Relaxed structures from a DFT study of C2H4 adsorbed on Si-terminated TiSi(210) (axes b < c < a)

They can include metastable forms and reference structures, such as a clean host or a free molecule. Learned potentials proposed many of the starting structures, and made any amorphous part.

A slab (C2H4Si32Ti32), relaxed in rev-vdW-DF2 with the first 36 atoms held:
70
Lattice="10.9641 0 0 -4.5495 8.8918 0 0 0 25" pbc="T T F"
Si -0.157 1.901 6
Si 4.657 3.206 6
Si -2.432 6.347 6
Si 2.382 7.652 6
Ti 2.087 3.151 6.142
Ti 6.984 4.295 6.142
Ti -0.188 7.597 6.142
Ti 4.709 8.741 6.142
Ti 1.447 0.019 6.636
Ti 6.344 1.162 6.636
Ti -0.828 4.465 6.636
Ti 4.069 5.608 6.636
Si 3.774 1.107 6.778
Si 8.588 2.413 6.778
Si 1.499 5.553 6.778
Si 6.313 6.859 6.778
Si 8.401 0.67 8.426
Si 2.251 1.975 8.426
Si 6.126 5.116 8.426
Si -0.024 6.421 8.426
Ti -0.319 1.92 8.568
Ti 4.578 3.064 8.568
Ti -2.594 6.366 8.568
Ti 2.303 7.51 8.568
Ti 7.73 3.234 9.062
Ti 1.663 4.377 9.062
Ti 5.455 7.68 9.062
Ti -0.612 8.823 9.062
Si 6.182 1.181 9.204
Si -0.907 4.322 9.204
Si 3.907 5.627 9.204
Si -3.182 8.768 9.204
Si -0.155 0.744 10.852
Si 3.72 3.885 10.852
Si -2.43 5.19 10.852
Si 1.445 8.331 10.852
Ti 8.227 0.7 11.04
Ti 2.171 1.823 11.035
Ti 5.957 5.141 11.046
Ti -0.103 6.271 11.036
Ti 5.322 2.003 11.502
Ti -0.745 3.144 11.503
Ti 3.043 6.448 11.505
Ti -3.027 7.587 11.511
Si 1.521 4.35 11.62
Si 5.341 7.59 11.63
Si -0.757 8.792 11.622
Si 7.626 3.129 11.672
Ti 3.593 3.928 13.35
Ti 1.306 8.361 13.344
Ti -0.218 0.641 13.351
Ti -2.494 5.092 13.353
Si 1.314 2.735 13.516
Si 6.177 3.923 13.541
Si -0.973 7.176 13.527
Si 3.894 8.384 13.514
Ti 2.927 0.827 13.761
Ti 0.671 5.287 13.758
Ti 5.588 6.356 13.769
Ti 7.87 1.909 13.918
Si -0.913 3.223 14.146
Si 5.202 1.839 14.15
Si 2.966 6.298 14.187
Si -3.219 7.635 14.191
H 7.904 0.045 16.421
C 8.352 1.04 16.384
H 9.442 1.086 16.401
C 7.59 2.16 16.489
H 6.514 2.097 16.646
H 8.043 3.15 16.572

A slab (C2H4Si32Ti32), relaxed in rev-vdW-DF2 with the first 36 atoms held:
70
Lattice="10.9641 0 0 -4.5495 8.8918 0 0 0 25" pbc="T T F"
Si -0.157 1.901 6
Si 4.657 3.206 6
Si -2.432 6.347 6
Si 2.382 7.652 6
Ti 2.087 3.151 6.142
Ti 6.984 4.295 6.142
Ti -0.188 7.597 6.142
Ti 4.709 8.741 6.142
Ti 1.447 0.019 6.636
Ti 6.344 1.162 6.636
Ti -0.828 4.465 6.636
Ti 4.069 5.608 6.636
Si 3.774 1.107 6.778
Si 8.588 2.413 6.778
Si 1.499 5.553 6.778
Si 6.313 6.859 6.778
Si 8.401 0.67 8.426
Si 2.251 1.975 8.426
Si 6.126 5.116 8.426
Si -0.024 6.421 8.426
Ti -0.319 1.92 8.568
Ti 4.578 3.064 8.568
Ti -2.594 6.366 8.568
Ti 2.303 7.51 8.568
Ti 7.73 3.234 9.062
Ti 1.663 4.377 9.062
Ti 5.455 7.68 9.062
Ti -0.612 8.823 9.062
Si 6.182 1.181 9.204
Si -0.907 4.322 9.204
Si 3.907 5.627 9.204
Si -3.182 8.768 9.204
Si -0.155 0.744 10.852
Si 3.72 3.885 10.852
Si -2.43 5.19 10.852
Si 1.445 8.331 10.852
Ti 8.227 0.7 11.04
Ti 2.171 1.823 11.034
Ti 5.957 5.141 11.046
Ti -0.103 6.271 11.036
Ti 5.322 2.003 11.502
Ti -0.745 3.144 11.503
Ti 3.043 6.448 11.505
Ti -3.026 7.587 11.511
Si 1.521 4.35 11.62
Si 5.341 7.59 11.63
Si -0.757 8.792 11.622
Si 7.626 3.129 11.672
Ti 3.593 3.928 13.35
Ti 1.306 8.361 13.344
Ti -0.217 0.641 13.351
Ti -2.494 5.092 13.353
Si 1.314 2.735 13.515
Si 6.177 3.923 13.541
Si -0.973 7.176 13.527
Si 3.894 8.384 13.514
Ti 2.927 0.827 13.761
Ti 0.671 5.287 13.759
Ti 5.589 6.356 13.769
Ti 7.87 1.909 13.918
Si -0.912 3.222 14.147
Si 5.202 1.839 14.15
Si 2.966 6.298 14.187
Si -3.218 7.635 14.191
H 7.883 0.052 16.423
C 8.342 1.042 16.386
H 9.432 1.075 16.404
C 7.594 2.171 16.49
H 6.516 2.12 16.644
H 8.058 3.155 16.573

A slab (C2H4Si32Ti32), relaxed in rev-vdW-DF2 with the first 36 atoms held:
70
Lattice="10.9641 0 0 -4.5495 8.8918 0 0 0 25" pbc="T T F"
Si -0.157 1.901 6
Si 4.657 3.206 6
Si -2.432 6.347 6
Si 2.382 7.652 6
Ti 2.087 3.151 6.142
Ti 6.984 4.295 6.142
Ti -0.188 7.597 6.142
Ti 4.709 8.741 6.142
Ti 1.447 0.019 6.636
Ti 6.344 1.162 6.636
Ti -0.828 4.465 6.636
Ti 4.069 5.608 6.636
Si 3.774 1.107 6.778
Si 8.588 2.413 6.778
Si 1.499 5.553 6.778
Si 6.313 6.859 6.778
Si 8.401 0.67 8.426
Si 2.251 1.975 8.426
Si 6.126 5.116 8.426
Si -0.024 6.421 8.426
Ti -0.319 1.92 8.568
Ti 4.578 3.064 8.568
Ti -2.594 6.366 8.568
Ti 2.303 7.51 8.568
Ti 7.73 3.234 9.062
Ti 1.663 4.377 9.062
Ti 5.455 7.68 9.062
Ti -0.612 8.823 9.062
Si 6.182 1.181 9.204
Si -0.907 4.322 9.204
Si 3.907 5.627 9.204
Si -3.182 8.768 9.204
Si -0.155 0.744 10.852
Si 3.72 3.885 10.852
Si -2.43 5.19 10.852
Si 1.445 8.331 10.852
Ti 8.228 0.697 11.036
Ti 2.175 1.822 11.044
Ti 5.959 5.139 11.04
Ti -0.094 6.266 11.014
Ti 5.318 2.004 11.51
Ti -0.742 3.146 11.509
Ti 3.032 6.447 11.503
Ti -3.023 7.59 11.501
Si 7.623 3.135 11.627
Si 5.344 7.577 11.625
Si -0.746 8.793 11.615
Si 1.516 4.347 11.66
Ti -2.483 5.06 13.349
Ti -0.19 0.631 13.351
Ti 3.609 3.87 13.354
Si -0.986 7.158 13.42
Ti 1.324 8.316 13.38
Si 1.317 2.726 13.541
Si 6.19 3.905 13.537
Si 3.931 8.374 13.509
Ti 2.95 0.825 13.756
Ti 7.886 1.904 13.77
Ti 5.645 6.351 13.763
Ti 0.717 5.309 13.939
Si 3.08 6.221 14.128
Si 5.255 1.811 14.185
Si -0.928 3.169 14.19
Si -3.18 7.631 14.188
H 1.226 7.935 15.483
C 1.608 6.877 15.551
C 0.599 5.887 15.998
H 2.491 6.933 16.212
H -0.375 6.289 16.29
H 0.973 5.116 16.682

A slab (C2H4Si32Ti32), relaxed in rev-vdW-DF2 with the first 36 atoms held:
70
Lattice="10.9641 0 0 -4.5495 8.8918 0 0 0 25" pbc="T T F"
Si -0.157 1.901 6
Si 4.657 3.206 6
Si -2.432 6.347 6
Si 2.382 7.652 6
Ti 2.087 3.151 6.142
Ti 6.984 4.295 6.142
Ti -0.188 7.597 6.142
Ti 4.709 8.741 6.142
Ti 1.447 0.019 6.636
Ti 6.344 1.162 6.636
Ti -0.828 4.465 6.636
Ti 4.069 5.608 6.636
Si 3.774 1.107 6.778
Si 8.588 2.413 6.778
Si 1.499 5.553 6.778
Si 6.313 6.859 6.778
Si 8.401 0.67 8.426
Si 2.251 1.975 8.426
Si 6.126 5.116 8.426
Si -0.024 6.421 8.426
Ti -0.319 1.92 8.568
Ti 4.578 3.064 8.568
Ti -2.594 6.366 8.568
Ti 2.303 7.51 8.568
Ti 7.73 3.234 9.062
Ti 1.663 4.377 9.062
Ti 5.455 7.68 9.062
Ti -0.612 8.823 9.062
Si 6.182 1.181 9.204
Si -0.907 4.322 9.204
Si 3.907 5.627 9.204
Si -3.182 8.768 9.204
Si -0.155 0.744 10.852
Si 3.72 3.885 10.852
Si -2.43 5.19 10.852
Si 1.445 8.331 10.852
Ti 8.232 0.693 11.046
Ti 2.173 1.824 11.039
Ti 5.955 5.144 11.027
Ti -0.103 6.269 11.037
Ti 5.317 2.003 11.51
Ti -0.75 3.142 11.511
Ti 3.053 6.449 11.502
Ti -3.02 7.585 11.499
Si 7.622 3.138 11.623
Si 1.52 4.347 11.624
Si -0.754 8.793 11.623
Si 5.356 7.572 11.672
Ti 3.584 3.915 13.347
Ti -2.488 5.082 13.345
Ti -0.22 0.652 13.354
Ti 1.316 8.373 13.352
Si 1.306 2.731 13.534
Si 6.17 3.926 13.473
Si -0.963 7.178 13.527
Si 3.903 8.374 13.529
Ti 2.945 0.837 13.762
Ti 7.866 1.913 13.77
Ti 0.657 5.273 13.764
Ti 5.598 6.356 13.93
Si 2.931 6.292 14.145
Si -3.201 7.671 14.139
Si 5.24 1.849 14.187
Si -0.94 3.192 14.192
H 4.591 4.848 16.358
H 7.045 5.297 16.361
C 4.979 5.864 16.429
C 6.321 6.109 16.436
H 4.264 6.64 16.708
H 6.712 7.084 16.724

A slab (C2H4Si32Ti32), relaxed in rev-vdW-DF2 with the first 36 atoms held:
70
Lattice="10.9641 0 0 -4.5495 8.8918 0 0 0 25" pbc="T T F"
Si -0.157 1.901 6
Si 4.657 3.206 6
Si -2.432 6.347 6
Si 2.382 7.652 6
Ti 2.087 3.151 6.142
Ti 6.984 4.295 6.142
Ti -0.188 7.597 6.142
Ti 4.709 8.741 6.142
Ti 1.447 0.019 6.636
Ti 6.344 1.162 6.636
Ti -0.828 4.465 6.636
Ti 4.069 5.608 6.636
Si 3.774 1.107 6.778
Si 8.588 2.413 6.778
Si 1.499 5.553 6.778
Si 6.313 6.859 6.778
Si 8.401 0.67 8.426
Si 2.251 1.975 8.426
Si 6.126 5.116 8.426
Si -0.024 6.421 8.426
Ti -0.319 1.92 8.568
Ti 4.578 3.064 8.568
Ti -2.594 6.366 8.568
Ti 2.303 7.51 8.568
Ti 7.73 3.234 9.062
Ti 1.663 4.377 9.062
Ti 5.455 7.68 9.062
Ti -0.612 8.823 9.062
Si 6.182 1.181 9.204
Si -0.907 4.322 9.204
Si 3.907 5.627 9.204
Si -3.182 8.768 9.204
Si -0.155 0.744 10.852
Si 3.72 3.885 10.852
Si -2.43 5.19 10.852
Si 1.445 8.331 10.852
Ti 8.233 0.692 11.046
Ti 2.173 1.824 11.039
Ti 5.955 5.144 11.027
Ti -0.103 6.269 11.037
Ti 5.318 2.003 11.509
Ti -0.749 3.142 11.511
Ti 3.053 6.449 11.502
Ti -3.02 7.586 11.499
Si 7.623 3.138 11.623
Si 1.52 4.347 11.624
Si -0.754 8.793 11.623
Si 5.357 7.572 11.672
Ti 3.584 3.914 13.347
Ti -2.488 5.082 13.346
Ti -0.22 0.651 13.354
Ti 1.317 8.373 13.352
Si 1.306 2.73 13.533
Si 6.171 3.925 13.471
Si -0.962 7.178 13.527
Si 3.903 8.373 13.529
Ti 2.945 0.837 13.762
Ti 7.866 1.912 13.769
Ti 0.657 5.273 13.764
Ti 5.598 6.354 13.931
Si 2.932 6.291 14.147
Si -3.201 7.67 14.139
Si 5.241 1.849 14.188
Si -0.94 3.192 14.191
H 4.585 4.822 16.342
H 7.04 5.275 16.343
C 4.973 5.838 16.425
C 6.314 6.084 16.434
H 4.258 6.609 16.715
H 6.704 7.057 16.731
